Relaxed structures from a DFT study of MoF6 adsorbed on Mo(110)

They can include metastable forms and reference structures, such as a clean host or a free molecule. Learned potentials proposed many of the starting structures, and made any amorphous part.

A slab (F6Mo65, net moment 1.5 μB), relaxed in rev-vdW-DF2 with the first 32 atoms held:
71
Lattice="10.9074 0 0 -3.6358 10.2836 0 0 0 25" pbc="T T F"
Mo 0 0 6
Mo 2.727 0 6
Mo 5.454 0 6
Mo 8.181 0 6
Mo -0.909 2.571 6
Mo 1.818 2.571 6
Mo 4.545 2.571 6
Mo 7.272 2.571 6
Mo -1.818 5.142 6
Mo 0.909 5.142 6
Mo 3.636 5.142 6
Mo 6.363 5.142 6
Mo -2.727 7.713 6
Mo 0 7.713 6
Mo 2.727 7.713 6
Mo 5.454 7.713 6
Mo 0.909 1.285 8.226
Mo 3.636 1.285 8.226
Mo 6.363 1.285 8.226
Mo 9.089 1.285 8.226
Mo 0 3.856 8.226
Mo 2.727 3.856 8.226
Mo 5.454 3.856 8.226
Mo 8.181 3.856 8.226
Mo -0.909 6.427 8.226
Mo 1.818 6.427 8.226
Mo 4.545 6.427 8.226
Mo 7.272 6.427 8.226
Mo -1.818 8.998 8.226
Mo 0.909 8.998 8.226
Mo 3.636 8.998 8.226
Mo 6.363 8.998 8.226
Mo 6.369 5.149 10.449
Mo -0.913 10.275 10.449
Mo 5.437 0.011 10.467
Mo 8.176 0.003 10.458
Mo 10.906 0.001 10.467
Mo -0.91 2.571 10.457
Mo 1.83 2.56 10.471
Mo 4.528 2.583 10.49
Mo 7.256 2.583 10.467
Mo -1.815 5.142 10.461
Mo 0.927 5.129 10.462
Mo 3.65 5.134 10.471
Mo -2.726 7.713 10.47
Mo 0.001 7.71 10.461
Mo 2.727 7.714 10.457
Mo 5.453 7.714 10.468
Mo 0.894 1.256 12.578
Mo 6.395 1.263 12.567
Mo 9.088 1.288 12.598
Mo -0.01 3.846 12.582
Mo 8.187 3.87 12.58
Mo -0.905 6.425 12.596
Mo 1.825 6.441 12.582
Mo 7.289 6.444 12.597
Mo 4.568 6.452 12.577
Mo -1.827 8.977 12.597
Mo 0.898 8.987 12.58
Mo 3.633 8.999 12.598
Mo 6.352 9.006 12.601
Mo 3.629 1.261 12.677
Mo 2.68 3.89 12.683
Mo 5.475 3.871 12.677
F 3.838 1.429 14.784
F 5.387 3.619 14.785
F 2.768 3.828 14.796
Mo 4.016 2.946 16.135
F 5.331 2.015 17.066
F 2.563 2.25 17.065
F 4.187 4.546 17.066

A slab (F6Mo65, net moment 1.6 μB), relaxed in rev-vdW-DF2 with the first 32 atoms held:
71
Lattice="10.9074 0 0 -3.6358 10.2836 0 0 0 25" pbc="T T F"
Mo 0 0 6
Mo 2.727 0 6
Mo 5.454 0 6
Mo 8.181 0 6
Mo -0.909 2.571 6
Mo 1.818 2.571 6
Mo 4.545 2.571 6
Mo 7.272 2.571 6
Mo -1.818 5.142 6
Mo 0.909 5.142 6
Mo 3.636 5.142 6
Mo 6.363 5.142 6
Mo -2.727 7.713 6
Mo 0 7.713 6
Mo 2.727 7.713 6
Mo 5.454 7.713 6
Mo 0.909 1.285 8.226
Mo 3.636 1.285 8.226
Mo 6.363 1.285 8.226
Mo 9.089 1.285 8.226
Mo 0 3.856 8.226
Mo 2.727 3.856 8.226
Mo 5.454 3.856 8.226
Mo 8.181 3.856 8.226
Mo -0.909 6.427 8.226
Mo 1.818 6.427 8.226
Mo 4.545 6.427 8.226
Mo 7.272 6.427 8.226
Mo -1.818 8.998 8.226
Mo 0.909 8.998 8.226
Mo 3.636 8.998 8.226
Mo 6.363 8.998 8.226
Mo 5.445 7.699 10.45
Mo 1.82 10.281 10.448
Mo 2.718 0.001 10.473
Mo 10.891 0.009 10.5
Mo -0.905 2.569 10.46
Mo 1.821 2.583 10.455
Mo 4.549 2.57 10.467
Mo 7.296 2.555 10.464
Mo -1.816 5.147 10.46
Mo 0.905 5.141 10.467
Mo 3.637 5.141 10.468
Mo 6.365 5.138 10.465
Mo -0.014 7.719 10.458
Mo 2.722 7.712 10.462
Mo 8.17 7.724 10.474
Mo 4.554 10.281 10.461
Mo 0.893 1.344 12.592
Mo 3.687 1.317 12.562
Mo 6.393 1.265 12.585
Mo 0.032 3.849 12.595
Mo 2.737 3.875 12.607
Mo 5.453 3.865 12.598
Mo 8.208 3.854 12.58
Mo 1.806 6.426 12.593
Mo 4.529 6.389 12.591
Mo 7.27 6.398 12.587
Mo -0.938 6.468 12.602
Mo 6.293 8.945 12.607
Mo -1.736 8.991 12.648
Mo 0.906 9.016 12.599
Mo 3.602 8.972 12.578
Mo 9.044 1.321 12.752
F 1.309 0.052 14.398
F 9.341 1.111 14.802
F 6.448 8.923 14.761
Mo 10.739 0.078 15.975
F 0.552 1.753 16.281
F -2.66 9.211 16.906
F 5.768 10.125 17.25

A slab (F6Mo65, net moment 1.6 μB), relaxed in rev-vdW-DF2 with the first 32 atoms held:
71
Lattice="10.9074 0 0 -3.6358 10.2836 0 0 0 25" pbc="T T F"
Mo 0 0 6
Mo 2.727 0 6
Mo 5.454 0 6
Mo 8.181 0 6
Mo -0.909 2.571 6
Mo 1.818 2.571 6
Mo 4.545 2.571 6
Mo 7.272 2.571 6
Mo -1.818 5.142 6
Mo 0.909 5.142 6
Mo 3.636 5.142 6
Mo 6.363 5.142 6
Mo -2.727 7.713 6
Mo 0 7.713 6
Mo 2.727 7.713 6
Mo 5.454 7.713 6
Mo 0.909 1.285 8.226
Mo 3.636 1.285 8.226
Mo 6.363 1.285 8.226
Mo 9.089 1.285 8.226
Mo 0 3.856 8.226
Mo 2.727 3.856 8.226
Mo 5.454 3.856 8.226
Mo 8.181 3.856 8.226
Mo -0.909 6.427 8.226
Mo 1.818 6.427 8.226
Mo 4.545 6.427 8.226
Mo 7.272 6.427 8.226
Mo -1.818 8.998 8.226
Mo 0.909 8.998 8.226
Mo 3.636 8.998 8.226
Mo 6.363 8.998 8.226
Mo -0.003 7.714 10.448
Mo 2.721 0.007 10.461
Mo 5.431 0.018 10.464
Mo 8.176 0.001 10.465
Mo -0.895 2.565 10.474
Mo 1.832 2.559 10.5
Mo 4.542 2.574 10.461
Mo 7.276 2.574 10.46
Mo -1.807 5.131 10.458
Mo 0.913 5.134 10.473
Mo 3.646 5.149 10.455
Mo 6.363 5.138 10.467
Mo -2.726 7.708 10.462
Mo 2.725 7.717 10.467
Mo 5.453 7.713 10.468
Mo 7.262 10.271 10.45
Mo 0.882 1.202 12.606
Mo 6.351 1.311 12.58
Mo 9.063 1.274 12.587
Mo 8.229 3.843 12.602
Mo -0.033 3.931 12.649
Mo 2.787 3.862 12.591
Mo 5.437 3.885 12.594
Mo -0.89 6.43 12.599
Mo 4.559 6.444 12.607
Mo 7.274 6.416 12.593
Mo 1.831 6.486 12.562
Mo -1.831 8.957 12.579
Mo 0.879 9.022 12.585
Mo 3.644 9 12.598
Mo 6.333 8.97 12.591
Mo 3.685 1.255 12.752
F 1.427 3.816 14.4
F 0.806 1.339 14.762
F 3.382 1.485 14.799
Mo 1.936 2.436 15.981
F 3.27 3.679 16.296
F 0.465 3.127 16.909
F 2.167 1.099 17.255

A slab (F6Mo65, net moment 1.2 μB), relaxed in rev-vdW-DF2 with the first 32 atoms held:
71
Lattice="10.9074 0 0 -3.6358 10.2836 0 0 0 25" pbc="T T F"
Mo 0 0 6
Mo 2.727 0 6
Mo 5.454 0 6
Mo 8.181 0 6
Mo -0.909 2.571 6
Mo 1.818 2.571 6
Mo 4.545 2.571 6
Mo 7.272 2.571 6
Mo -1.818 5.142 6
Mo 0.909 5.142 6
Mo 3.636 5.142 6
Mo 6.363 5.142 6
Mo -2.727 7.713 6
Mo 0 7.713 6
Mo 2.727 7.713 6
Mo 5.454 7.713 6
Mo 0.909 1.285 8.226
Mo 3.636 1.285 8.226
Mo 6.363 1.285 8.226
Mo 9.089 1.285 8.226
Mo 0 3.856 8.226
Mo 2.727 3.856 8.226
Mo 5.454 3.856 8.226
Mo 8.181 3.856 8.226
Mo -0.909 6.427 8.226
Mo 1.818 6.427 8.226
Mo 4.545 6.427 8.226
Mo 7.272 6.427 8.226
Mo -1.818 8.998 8.226
Mo 0.909 8.998 8.226
Mo 3.636 8.998 8.226
Mo 6.363 8.998 8.226
Mo 7.264 2.56 10.447
Mo 0.008 7.724 10.447
Mo 0 0 10.453
Mo 2.721 0.006 10.463
Mo 5.454 0 10.47
Mo 1.796 2.586 10.466
Mo 4.537 2.574 10.463
Mo 9.988 2.585 10.474
Mo -1.818 5.142 10.476
Mo 0.892 5.147 10.474
Mo 3.636 5.142 10.453
Mo 6.379 5.136 10.473
Mo -2.716 7.699 10.473
Mo 2.734 7.709 10.463
Mo 5.475 7.697 10.466
Mo 4.55 10.278 10.463
Mo 9.083 1.24 12.578
Mo 0.891 1.294 12.593
Mo 3.631 1.289 12.598
Mo 6.344 1.258 12.579
Mo 5.413 3.835 12.578
Mo 8.141 3.801 12.624
Mo 2.713 3.87 12.593
Mo 1.858 6.449 12.578
Mo 4.559 6.413 12.593
Mo -0.87 6.482 12.624
Mo -1.812 9.044 12.578
Mo 0.928 9.025 12.579
Mo 3.641 8.995 12.598
Mo 6.38 8.99 12.593
Mo 0.038 3.83 12.709
Mo 7.234 6.454 12.709
F 8.011 3.609 14.654
F -0.734 6.67 14.654
F -0.269 4.048 14.937
F 7.546 6.233 14.936
Mo -1.816 5.14 15.537
F 8.383 4.143 16.95
F -1.111 6.14 16.95

A slab (F6Mo65, net moment 1.6 μB), relaxed in rev-vdW-DF2 with the first 32 atoms held:
71
Lattice="10.9074 0 0 -3.6358 10.2836 0 0 0 25" pbc="T T F"
Mo 0 0 6
Mo 2.727 0 6
Mo 5.454 0 6
Mo 8.181 0 6
Mo -0.909 2.571 6
Mo 1.818 2.571 6
Mo 4.545 2.571 6
Mo 7.272 2.571 6
Mo -1.818 5.142 6
Mo 0.909 5.142 6
Mo 3.636 5.142 6
Mo 6.363 5.142 6
Mo -2.727 7.713 6
Mo 0 7.713 6
Mo 2.727 7.713 6
Mo 5.454 7.713 6
Mo 0.909 1.285 8.226
Mo 3.636 1.285 8.226
Mo 6.363 1.285 8.226
Mo 9.089 1.285 8.226
Mo 0 3.856 8.226
Mo 2.727 3.856 8.226
Mo 5.454 3.856 8.226
Mo 8.181 3.856 8.226
Mo -0.909 6.427 8.226
Mo 1.818 6.427 8.226
Mo 4.545 6.427 8.226
Mo 7.272 6.427 8.226
Mo -1.818 8.998 8.226
Mo 0.909 8.998 8.226
Mo 3.636 8.998 8.226
Mo 6.363 8.998 8.226
Mo 5.451 0.001 10.448
Mo -0.001 0.001 10.468
Mo 8.179 0.004 10.467
Mo 1.809 2.558 10.45
Mo 4.539 2.578 10.461
Mo 7.249 2.589 10.464
Mo 9.995 2.572 10.465
Mo -1.814 5.145 10.46
Mo 0.923 5.136 10.474
Mo 3.65 5.13 10.5
Mo 6.36 5.145 10.461
Mo -2.726 7.709 10.467
Mo 0.011 7.702 10.457
Mo 2.73 7.705 10.473
Mo 5.464 7.72 10.455
Mo -0.908 10.279 10.462
Mo 3.623 1.245 12.578
Mo 0.879 1.258 12.591
Mo 6.333 1.308 12.585
Mo 9.099 1.287 12.598
Mo -0.027 3.845 12.588
Mo 2.7 3.773 12.608
Mo 8.169 3.882 12.58
Mo -0.861 6.414 12.603
Mo 4.605 6.433 12.591
Mo 1.784 6.503 12.648
Mo 7.255 6.455 12.595
Mo -1.815 8.987 12.592
Mo 0.927 9.002 12.599
Mo 6.377 9.015 12.607
Mo 3.649 9.057 12.563
Mo 5.502 3.825 12.753
F 3.248 6.391 14.398
F 2.623 3.913 14.762
F 5.199 4.048 14.801
Mo 3.756 5.011 15.979
F 5.096 6.248 16.286
F 2.29 5.707 16.91
F 3.979 3.676 17.257

A slab (F6Mo65, net moment 0.5 μB), relaxed in rev-vdW-DF2 with the first 32 atoms held:
71
Lattice="10.9074 0 0 -3.6358 10.2836 0 0 0 25" pbc="T T F"
Mo 0 0 6
Mo 2.727 0 6
Mo 5.454 0 6
Mo 8.181 0 6
Mo -0.909 2.571 6
Mo 1.818 2.571 6
Mo 4.545 2.571 6
Mo 7.272 2.571 6
Mo -1.818 5.142 6
Mo 0.909 5.142 6
Mo 3.636 5.142 6
Mo 6.363 5.142 6
Mo -2.727 7.713 6
Mo 0 7.713 6
Mo 2.727 7.713 6
Mo 5.454 7.713 6
Mo 0.909 1.285 8.226
Mo 3.636 1.285 8.226
Mo 6.363 1.285 8.226
Mo 9.089 1.285 8.226
Mo 0 3.856 8.226
Mo 2.727 3.856 8.226
Mo 5.454 3.856 8.226
Mo 8.181 3.856 8.226
Mo -0.909 6.427 8.226
Mo 1.818 6.427 8.226
Mo 4.545 6.427 8.226
Mo 7.272 6.427 8.226
Mo -1.818 8.998 8.226
Mo 0.909 8.998 8.226
Mo 3.636 8.998 8.226
Mo 6.363 8.998 8.226
Mo 6.374 5.148 10.448
Mo 5.446 0.005 10.481
Mo 8.176 0.007 10.455
Mo 10.904 0.006 10.465
Mo 1.823 2.565 10.453
Mo 4.535 2.574 10.491
Mo 7.259 2.584 10.49
Mo 9.992 2.571 10.465
Mo -1.811 5.142 10.462
Mo 0.927 5.127 10.474
Mo 3.645 5.131 10.454
Mo -2.723 7.713 10.466
Mo 0.002 7.706 10.462
Mo 2.729 7.711 10.453
Mo 5.45 7.719 10.457
Mo -0.915 10.276 10.452
Mo 6.41 1.194 12.627
Mo 0.93 1.272 12.591
Mo 9.042 1.284 12.612
Mo -0.023 3.845 12.57
Mo 8.224 3.853 12.6
Mo -0.921 6.431 12.606
Mo 1.818 6.444 12.572
Mo 4.56 6.455 12.584
Mo 7.307 6.454 12.574
Mo 0.9 8.941 12.567
Mo -1.813 8.994 12.594
Mo 3.628 9.001 12.607
Mo 6.349 9.018 12.59
Mo 3.554 1.331 12.661
Mo 2.799 3.811 12.746
Mo 5.426 3.999 12.693
F 4.903 1.31 14.338
F 6.108 3.687 14.636
F 2.387 4.195 14.707
Mo 4.181 3.183 15.305
F 2.845 2.084 15.996
F 4.236 4.815 16.176
F 5.306 2.365 16.561
